Relaxed crystal structures

LiBaF3 (Pm-3m), relaxed in r2SCAN0:
{"group": "Pm-3m", "cell": {"a": 3.962}, "sites": [["Ba", "1a", 0, 0, 0], ["Li", "1b", 0.5, 0.5, 0.5], ["F", "3c", 0, 0.5, 0.5]]}

RbMgF3 (Pm-3m), relaxed in r2SCAN0:
{"group": "Pm-3m", "cell": {"a": 4.035}, "sites": [["Rb", "1a", 0, 0, 0], ["Mg", "1b", 0.5, 0.5, 0.5], ["F", "3c", 0, 0.5, 0.5]]}

NaMgF3 (Pm-3m), relaxed in r2SCAN0:
{"group": "Pm-3m", "cell": {"a": 3.862}, "sites": [["Na", "1a", 0, 0, 0], ["Mg", "1b", 0.5, 0.5, 0.5], ["F", "3c", 0, 0.5, 0.5]]}

LiRaF3 (Pm-3m), relaxed in r2SCAN0:
{"group": "Pm-3m", "cell": {"a": 4.054}, "sites": [["Ra", "1a", 0, 0, 0], ["Li", "1b", 0.5, 0.5, 0.5], ["F", "3c", 0, 0.5, 0.5]]}

CsBeF3 (Pm-3m), relaxed in r2SCAN0:
{"group": "Pm-3m", "cell": {"a": 3.972}, "sites": [["Cs", "1a", 0, 0, 0], ["Be", "1b", 0.5, 0.5, 0.5], ["F", "3c", 0, 0.5, 0.5]]}
